Relaxed crystal structures

SrGdPt2As2 (P-3m1), relaxed in r2SCAN:
{"group": "P-3m1", "cell": {"a": 4.274, "c": 8.415}, "sites": [["Sr", "1a", 0, 0, 0], ["Gd", "1b", 0, 0, 0.5], ["Pt", "2d", "1/3", "2/3", 0.2769], ["As", "2d", "1/3", "2/3", 0.743]]}

GdPt6Pb (Fm-3m), relaxed in r2SCAN:
{"group": "Fm-3m", "cell": {"a": 8.214}, "sites": [["Gd", "4a", 0, 0, 0], ["Pb", "4b", 0.5, 0.5, 0.5], ["Pt", "24d", 0, 0.25, 0.25]]}

GdPd6Pt (Fm-3m), relaxed in r2SCAN:
{"group": "Fm-3m", "cell": {"a": 8.007}, "sites": [["Gd", "4a", 0, 0, 0], ["Pt", "4b", 0.5, 0.5, 0.5], ["Pd", "24d", 0, 0.25, 0.25]]}

GdNbPt6 (Fm-3m), relaxed in r2SCAN:
{"group": "Fm-3m", "cell": {"a": 8.077}, "sites": [["Gd", "4a", 0, 0, 0], ["Nb", "4b", 0.5, 0.5, 0.5], ["Pt", "24d", 0, 0.25, 0.25]]}

GdTaPt6 (Fm-3m), relaxed in r2SCAN:
{"group": "Fm-3m", "cell": {"a": 8.068}, "sites": [["Gd", "4a", 0, 0, 0], ["Ta", "4b", 0.5, 0.5, 0.5], ["Pt", "24d", 0, 0.25, 0.25]]}

GdPd6Pt (Fm-3m), relaxed in PBE:
{"group": "Fm-3m", "cell": {"a": 8.075}, "sites": [["Gd", "4a", 0, 0, 0], ["Pt", "4b", 0.5, 0.5, 0.5], ["Pd", "24d", 0, 0.25, 0.25]]}
